Relaxed structures from a DFT study of the reaction SiH2* → SiH* + H* (decomposition of an adsorbed fragment; the group's H moves to a surface Ge atom that is two bonds from its site) bridging the two atoms of one dimer (Ge and Ge) on otherwise clean Ge(001)-2×1

They can include metastable forms and reference structures, such as a clean host or a free molecule. Learned potentials proposed many of the starting structures, and made any amorphous part.

A slab (Ge112H34Si), relaxed in r2SCAN+rVV10 with the first 64 atoms held:
147
Lattice="16.001 0 0 0 16.001 0 0 0 25" pbc="T T F"
H 2 0.829 6
H 6 0.829 6
H 10.001 0.829 6
H 14.001 0.829 6
H 2 3.171 6
H 6 3.171 6
H 10.001 3.171 6
H 14.001 3.171 6
H 2 4.829 6
H 6 4.829 6
H 10.001 4.829 6
H 14.001 4.829 6
H 2 7.171 6
H 6 7.171 6
H 10.001 7.171 6
H 14.001 7.171 6
H 2 8.83 6
H 6 8.83 6
H 10.001 8.83 6
H 14.001 8.83 6
H 2 11.172 6
H 6 11.172 6
H 10.001 11.172 6
H 14.001 11.172 6
H 2 12.83 6
H 6 12.83 6
H 10.001 12.83 6
H 14.001 12.83 6
H 2 15.172 6
H 6 15.172 6
H 10.001 15.172 6
H 14.001 15.172 6
Ge 2 2 7
Ge 6 2 7
Ge 10.001 2 7
Ge 14.001 2 7
Ge 2 6 7
Ge 6 6 7
Ge 10.001 6 7
Ge 14.001 6 7
Ge 2 10.001 7
Ge 6 10.001 7
Ge 10.001 10.001 7
Ge 14.001 10.001 7
Ge 2 14.001 7
Ge 6 14.001 7
Ge 10.001 14.001 7
Ge 14.001 14.001 7
Ge 0 2 8.414
Ge 4 2 8.414
Ge 8.001 2 8.414
Ge 12.001 2 8.414
Ge 0 6 8.414
Ge 4 6 8.414
Ge 8.001 6 8.414
Ge 12.001 6 8.414
Ge 0 10.001 8.414
Ge 4 10.001 8.414
Ge 8.001 10.001 8.414
Ge 12.001 10.001 8.414
Ge 0 14.001 8.414
Ge 4 14.001 8.414
Ge 8.001 14.001 8.414
Ge 12.001 14.001 8.414
Ge 4.024 0.002 9.832
Ge 7.942 0 9.831
Ge 15.941 0 9.821
Ge 4.062 3.996 9.818
Ge 7.982 4.002 9.828
Ge 12.048 4.004 9.825
Ge 15.992 3.998 9.823
Ge 4.016 7.999 9.822
Ge 7.95 8.001 9.824
Ge 12.021 8.003 9.821
Ge 15.944 8.002 9.819
Ge 4.047 12.007 9.81
Ge 7.986 11.994 9.832
Ge 12.05 11.993 9.836
Ge 15.988 12.005 9.817
Ge 12.008 15.999 9.828
Ge 1.97 0.004 11.142
Ge 2.035 3.999 11.144
Ge 1.972 7.999 11.142
Ge 9.984 7.982 11.148
Ge 2.026 12.007 11.142
Ge 9.97 0.008 11.159
Ge 10.021 3.979 11.158
Ge 10.021 11.988 11.188
Ge 5.981 0.026 11.348
Ge 13.973 0.005 11.32
Ge 6.018 3.979 11.324
Ge 14.027 3.994 11.31
Ge 5.979 7.988 11.319
Ge 13.978 8.006 11.322
Ge 6.009 12.032 11.302
Ge 14.033 12.021 11.318
Ge 2.004 2 12.538
Ge 2.001 6.001 12.534
Ge 9.989 6.004 12.532
Ge 1.996 10.003 12.523
Ge 1.998 14.005 12.532
Ge 9.949 1.996 12.555
Ge 10.019 9.939 12.58
Ge 9.994 14.002 12.556
Ge 5.939 10.024 12.721
Ge 6.057 2.009 12.839
Ge 14.001 2.002 12.78
Ge 6.002 5.984 12.767
Ge 14.017 5.99 12.76
Ge 14.028 10.025 12.762
Ge 5.993 14.013 12.789
Ge 14.001 14.016 12.787
Ge 0.083 1.872 14.126
Ge 3.931 2.138 14.121
Ge 11.903 2.068 14.098
Ge 8.087 5.796 14.087
Ge 3.924 5.863 14.12
Ge 11.915 5.907 14.057
Ge 0.085 6.125 14.123
Ge 0.093 9.878 14.118
Ge 7.998 10.031 14.067
Ge 3.899 10.139 14.12
Ge 11.962 10.153 14.111
Ge 3.908 13.884 14.126
Ge 11.917 13.894 14.133
Ge 0.084 14.139 14.127
Ge 8.144 2.058 14.199
Ge 8.066 14.183 14.15
Ge 3.016 0.019 14.913
Ge 0.987 3.998 14.914
Ge 3.023 7.995 14.898
Ge 0.986 12.01 14.909
Ge 9.027 12.085 14.929
Ge 10.952 15.993 14.932
Ge 8.536 7.93 15.183
Ge 11.496 8.01 15.19
Ge 11.101 4.005 15.396
Ge 0.623 0.005 15.742
Ge 8.579 0.075 15.72
Ge 3.379 4 15.74
Ge 0.626 8.003 15.73
Ge 3.377 12.011 15.739
Ge 11.409 12.012 15.725
Ge 8.561 3.994 15.775
H 11.896 4.021 16.72
Si 10.002 8.22 16.982
H 9.975 9.733 17.047

A slab (Ge112H36Si), relaxed in r2SCAN+rVV10 with the first 64 atoms held:
149
Lattice="16.001 0 0 0 16.001 0 0 0 25" pbc="T T F"
H 2 0.829 6
H 6 0.829 6
H 10.001 0.829 6
H 14.001 0.829 6
H 2 3.171 6
H 6 3.171 6
H 10.001 3.171 6
H 14.001 3.171 6
H 2 4.829 6
H 6 4.829 6
H 10.001 4.829 6
H 14.001 4.829 6
H 2 7.171 6
H 6 7.171 6
H 10.001 7.171 6
H 14.001 7.171 6
H 2 8.83 6
H 6 8.83 6
H 10.001 8.83 6
H 14.001 8.83 6
H 2 11.172 6
H 6 11.172 6
H 10.001 11.172 6
H 14.001 11.172 6
H 2 12.83 6
H 6 12.83 6
H 10.001 12.83 6
H 14.001 12.83 6
H 2 15.172 6
H 6 15.172 6
H 10.001 15.172 6
H 14.001 15.172 6
Ge 2 2 7
Ge 6 2 7
Ge 10.001 2 7
Ge 14.001 2 7
Ge 2 6 7
Ge 6 6 7
Ge 10.001 6 7
Ge 14.001 6 7
Ge 2 10.001 7
Ge 6 10.001 7
Ge 10.001 10.001 7
Ge 14.001 10.001 7
Ge 2 14.001 7
Ge 6 14.001 7
Ge 10.001 14.001 7
Ge 14.001 14.001 7
Ge 0 2 8.414
Ge 4 2 8.414
Ge 8.001 2 8.414
Ge 12.001 2 8.414
Ge 0 6 8.414
Ge 4 6 8.414
Ge 8.001 6 8.414
Ge 12.001 6 8.414
Ge 0 10.001 8.414
Ge 4 10.001 8.414
Ge 8.001 10.001 8.414
Ge 12.001 10.001 8.414
Ge 0 14.001 8.414
Ge 4 14.001 8.414
Ge 8.001 14.001 8.414
Ge 12.001 14.001 8.414
Ge 4.023 -0.001 9.829
Ge 7.946 0.002 9.827
Ge 12.013 0.003 9.822
Ge 15.942 0.001 9.822
Ge 4.06 3.999 9.82
Ge 7.989 3.997 9.819
Ge 12.055 3.999 9.823
Ge 15.984 4 9.826
Ge 4.019 8.001 9.829
Ge 7.951 8 9.828
Ge 12.02 7.998 9.823
Ge 15.939 7.999 9.825
Ge 4.06 12.002 9.821
Ge 7.982 12.003 9.817
Ge 12.045 12.001 9.821
Ge 15.986 12.001 9.825
Ge 1.972 -0.001 11.142
Ge 2.031 4 11.143
Ge 10.024 4.023 11.149
Ge 1.97 7.998 11.145
Ge 2.031 12 11.145
Ge 10.015 11.984 11.145
Ge 9.978 0 11.152
Ge 9.985 8.001 11.154
Ge 13.972 0.005 11.321
Ge 6.029 3.994 11.316
Ge 14.024 3.997 11.327
Ge 5.983 8.007 11.332
Ge 13.972 7.992 11.334
Ge 6.026 12.014 11.321
Ge 14.017 12 11.315
Ge 5.982 15.998 11.339
Ge 2.002 2 12.53
Ge 10.005 2.014 12.532
Ge 1.999 5.998 12.536
Ge 10.033 6.013 12.548
Ge 1.999 9.999 12.535
Ge 9.992 9.983 12.529
Ge 2.002 14.001 12.534
Ge 9.965 13.997 12.51
Ge 6.005 2.005 12.794
Ge 14.002 1.998 12.792
Ge 5.994 5.99 12.773
Ge 13.987 5.985 12.796
Ge 6.005 10.018 12.781
Ge 14.001 10.009 12.778
Ge 6.021 14.002 12.805
Ge 14.012 14.002 12.771
Ge 0.091 1.871 14.125
Ge 8.096 1.877 14.135
Ge 3.915 2.133 14.127
Ge 11.918 2.15 14.137
Ge 3.916 5.871 14.127
Ge 11.892 5.883 14.146
Ge 0.079 6.126 14.123
Ge 8.089 6.05 14.101
Ge 0.081 9.872 14.126
Ge 8.111 9.995 14.09
Ge 11.884 10.007 14.078
Ge 3.919 10.136 14.126
Ge 3.921 13.873 14.124
Ge 11.901 13.974 14.065
Ge 0.086 14.131 14.129
Ge 8.127 14.094 14.123
Ge 3.017 0 14.911
Ge 10.958 0.051 14.93
Ge 0.987 4.002 14.913
Ge 3.019 8.005 14.91
Ge 0.985 12 14.912
Ge 9.037 3.974 14.967
Ge 8.71 12.029 15.323
Ge 11.203 11.998 15.344
Ge 11.69 7.974 15.397
Ge 8.213 8.024 15.533
Ge 0.625 0.003 15.741
Ge 3.378 4.002 15.742
Ge 0.62 7.997 15.737
Ge 3.376 12.005 15.739
Ge 8.58 15.986 15.732
Ge 11.43 4.011 15.77
H 8.217 11.996 16.781
H 11.77 12.02 16.773
Si 10.043 8.043 17.043
H 10.041 9.307 17.823
H 10.029 6.856 17.933

A slab (Ge112H34Si), relaxed in r2SCAN+rVV10 with the first 64 atoms held:
147
Lattice="16.001 0 0 0 16.001 0 0 0 25" pbc="T T F"
H 2 0.829 6
H 6 0.829 6
H 10.001 0.829 6
H 14.001 0.829 6
H 2 3.171 6
H 6 3.171 6
H 10.001 3.171 6
H 14.001 3.171 6
H 2 4.829 6
H 6 4.829 6
H 10.001 4.829 6
H 14.001 4.829 6
H 2 7.171 6
H 6 7.171 6
H 10.001 7.171 6
H 14.001 7.171 6
H 2 8.83 6
H 6 8.83 6
H 10.001 8.83 6
H 14.001 8.83 6
H 2 11.172 6
H 6 11.172 6
H 10.001 11.172 6
H 14.001 11.172 6
H 2 12.83 6
H 6 12.83 6
H 10.001 12.83 6
H 14.001 12.83 6
H 2 15.172 6
H 6 15.172 6
H 10.001 15.172 6
H 14.001 15.172 6
Ge 2 2 7
Ge 6 2 7
Ge 10.001 2 7
Ge 14.001 2 7
Ge 2 6 7
Ge 6 6 7
Ge 10.001 6 7
Ge 14.001 6 7
Ge 2 10.001 7
Ge 6 10.001 7
Ge 10.001 10.001 7
Ge 14.001 10.001 7
Ge 2 14.001 7
Ge 6 14.001 7
Ge 10.001 14.001 7
Ge 14.001 14.001 7
Ge 0 2 8.414
Ge 4 2 8.414
Ge 8.001 2 8.414
Ge 12.001 2 8.414
Ge 0 6 8.414
Ge 4 6 8.414
Ge 8.001 6 8.414
Ge 12.001 6 8.414
Ge 0 10.001 8.414
Ge 4 10.001 8.414
Ge 8.001 10.001 8.414
Ge 12.001 10.001 8.414
Ge 0 14.001 8.414
Ge 4 14.001 8.414
Ge 8.001 14.001 8.414
Ge 12.001 14.001 8.414
Ge 4.018 0 9.827
Ge 7.943 0 9.827
Ge 12.015 0.002 9.822
Ge 15.942 0 9.822
Ge 4.056 3.998 9.818
Ge 7.986 4.001 9.824
Ge 12.055 4.002 9.829
Ge 15.987 3.999 9.822
Ge 4.014 8 9.824
Ge 7.956 8.002 9.83
Ge 12.017 7.999 9.825
Ge 15.942 7.999 9.822
Ge 4.059 12.002 9.821
Ge 7.981 12.002 9.822
Ge 12.05 12 9.823
Ge 15.988 12.002 9.823
Ge 1.97 -0.001 11.144
Ge 9.979 0.004 11.149
Ge 2.03 3.999 11.144
Ge 1.97 8 11.146
Ge 2.031 12.002 11.146
Ge 10.019 12.01 11.148
Ge 10.022 4.011 11.159
Ge 9.988 8.002 11.166
Ge 13.973 0.003 11.322
Ge 6.022 3.986 11.314
Ge 14.03 3.992 11.323
Ge 5.978 8.002 11.32
Ge 13.976 7.987 11.325
Ge 6.022 12.012 11.324
Ge 14.023 12 11.316
Ge 5.975 15.996 11.335
Ge 2 1.999 12.532
Ge 10 2.006 12.539
Ge 1.999 5.999 12.534
Ge 1.998 10.001 12.535
Ge 9.986 10.01 12.532
Ge 1.999 14.002 12.537
Ge 9.954 14.007 12.527
Ge 10.032 6.017 12.566
Ge 5.998 1.999 12.793
Ge 14.002 1.996 12.79
Ge 5.973 5.988 12.757
Ge 14.001 5.982 12.786
Ge 5.982 10.004 12.772
Ge 14.013 10.001 12.769
Ge 6.01 14.003 12.804
Ge 14.012 13.999 12.774
Ge 0.088 1.867 14.127
Ge 8.085 1.855 14.136
Ge 3.91 2.126 14.128
Ge 11.917 2.139 14.132
Ge 3.91 5.866 14.129
Ge 11.925 5.87 14.132
Ge 8.053 6.014 14.09
Ge 0.084 6.123 14.123
Ge 0.084 9.867 14.128
Ge 8.082 10.022 14.073
Ge 11.91 10.01 14.067
Ge 3.909 10.132 14.131
Ge 3.915 13.869 14.129
Ge 11.909 13.952 14.084
Ge 0.085 14.129 14.132
Ge 8.106 14.102 14.127
Ge 10.966 0.035 14.921
Ge 0.986 3.997 14.915
Ge 9.036 3.95 14.948
Ge 3.014 7.998 14.913
Ge 0.98 11.997 14.916
Ge 3.013 15.996 14.917
Ge 11.429 7.97 15.289
Ge 8.691 12.037 15.316
Ge 8.629 8.023 15.362
Ge 11.211 11.977 15.385
Ge 0.621 -0.001 15.746
Ge 3.377 3.995 15.745
Ge 0.619 7.992 15.74
Ge 3.372 12.002 15.745
Ge 8.586 15.98 15.741
Ge 11.418 4.005 15.754
H 8.172 11.992 16.763
Si 10.069 8.004 17.248
H 10.039 6.486 17.344
